Relaxed structures from a DFT study of AlH(N(CH3)2) adsorbed on Al/Co-terminated CoAl(110)

They can include metastable forms and reference structures, such as a clean host or a free molecule. Learned potentials proposed many of the starting structures, and made any amorphous part.

A slab (Al33C2Co32H7N), relaxed in rev-vdW-DF2 with the first 32 atoms held:
75
Lattice="9.8332 0 0 -3.2777 9.2708 0 0 0 25" pbc="T T F"
Al 0 0 6
Co 2.458 0 6
Al 4.917 0 6
Co 7.375 0 6
Co -0.819 2.318 6
Al 1.639 2.318 6
Co 4.097 2.318 6
Al 6.555 2.318 6
Al -1.639 4.635 6
Co 0.819 4.635 6
Al 3.278 4.635 6
Co 5.736 4.635 6
Co -2.458 6.953 6
Al 0 6.953 6
Co 2.458 6.953 6
Al 4.917 6.953 6
Co 0.819 1.159 8.007
Al 3.278 1.159 8.007
Co 5.736 1.159 8.007
Al 8.194 1.159 8.007
Al 0 3.477 8.007
Co 2.458 3.477 8.007
Al 4.917 3.477 8.007
Co 7.375 3.477 8.007
Co -0.819 5.794 8.007
Al 1.639 5.794 8.007
Co 4.097 5.794 8.007
Al 6.555 5.794 8.007
Al -1.639 8.112 8.007
Co 0.819 8.112 8.007
Al 3.278 8.112 8.007
Co 5.736 8.112 8.007
Al 0.003 0.004 10.023
Co 2.453 0 9.999
Al 4.909 0.006 10.014
Co 7.381 0 9.994
Co -0.818 2.312 10
Al 1.636 2.314 10.024
Co 4.092 2.324 9.996
Al 6.556 2.317 10.008
Al -1.631 4.63 10.014
Co 0.827 4.633 9.996
Al 3.274 4.63 10.03
Co 5.718 4.646 10.011
Co 2.474 6.94 10.01
Co -2.46 6.958 9.994
Al -0.001 6.953 10.008
Al 4.918 6.955 10.031
Co 5.729 1.187 11.933
Co 7.378 3.449 11.931
Co 2.45 3.465 11.948
Co -0.79 5.797 11.933
Co 0.792 8.106 11.931
Co 0.815 1.153 11.956
Co 5.724 8.095 11.982
Al 3.278 1.149 12.141
Al -0.009 3.474 12.141
Al 4.932 3.474 12.125
Al 1.632 5.808 12.124
Co 4.088 5.78 12.079
Al 6.625 5.764 12.059
Al 3.227 8.167 12.057
Al 8.19 1.135 12.168
Al -1.66 8.1 12.168
H 3.848 5.457 13.562
Al 4.972 7.027 13.898
N 4.984 7.054 15.681
H 6.198 8.78 15.747
H 3.77 5.345 15.936
C 5.696 8.076 16.43
C 4.303 6.097 16.536
H 6.466 7.63 17.087
H 5.006 8.658 17.071
H 5.018 5.566 17.194
H 3.563 6.599 17.188

A slab (Al33C2Co32H7N), relaxed in rev-vdW-DF2 with the first 32 atoms held:
75
Lattice="9.8332 0 0 -3.2777 9.2708 0 0 0 25" pbc="T T F"
Al 0 0 6
Co 2.458 0 6
Al 4.917 0 6
Co 7.375 0 6
Co -0.819 2.318 6
Al 1.639 2.318 6
Co 4.097 2.318 6
Al 6.555 2.318 6
Al -1.639 4.635 6
Co 0.819 4.635 6
Al 3.278 4.635 6
Co 5.736 4.635 6
Co -2.458 6.953 6
Al 0 6.953 6
Co 2.458 6.953 6
Al 4.917 6.953 6
Co 0.819 1.159 8.007
Al 3.278 1.159 8.007
Co 5.736 1.159 8.007
Al 8.194 1.159 8.007
Al 0 3.477 8.007
Co 2.458 3.477 8.007
Al 4.917 3.477 8.007
Co 7.375 3.477 8.007
Co -0.819 5.794 8.007
Al 1.639 5.794 8.007
Co 4.097 5.794 8.007
Al 6.555 5.794 8.007
Al -1.639 8.112 8.007
Co 0.819 8.112 8.007
Al 3.278 8.112 8.007
Co 5.736 8.112 8.007
Al 0.001 0.005 10.022
Co -0.808 2.336 10.026
Al 1.638 2.318 10.023
Co 4.101 2.317 9.988
Al 6.557 2.314 9.995
Co 0.806 4.619 10.026
Al 3.274 4.632 10.022
Co 5.726 4.635 9.997
Al 8.188 4.64 10.026
Co 2.465 6.949 9.998
Co -2.462 6.962 9.997
Al 0.004 6.953 9.995
Al 4.919 6.952 10.022
Co -0.818 9.268 9.989
Al 1.647 9.265 10.014
Co 4.103 9.266 9.998
Co 5.765 1.168 11.926
Co 7.323 3.458 11.913
Co -0.819 5.849 11.913
Co 4.099 5.789 11.947
Co 0.821 8.082 11.926
Co 5.742 8.112 11.947
Co 0.844 1.19 11.968
Co 2.437 3.443 11.968
Al 3.32 1.129 12.068
Al 8.227 1.16 12.121
Al 1.649 5.764 12.12
Al 6.563 5.789 12.126
Al 3.276 8.113 12.138
Al 4.874 3.464 12.167
Al -1.641 8.156 12.167
Al -0.099 3.547 12.443
Al 1.659 2.3 14.032
N 0.107 3.402 14.478
H 8.667 1.715 14.753
H 1.282 5.159 14.751
C 8.867 2.698 15.207
H 7.928 3.281 15.186
C 0.419 4.648 15.205
H -0.439 5.342 15.184
H 2.376 1.792 15.373
H -0.673 2.534 16.259
H 0.671 4.426 16.257
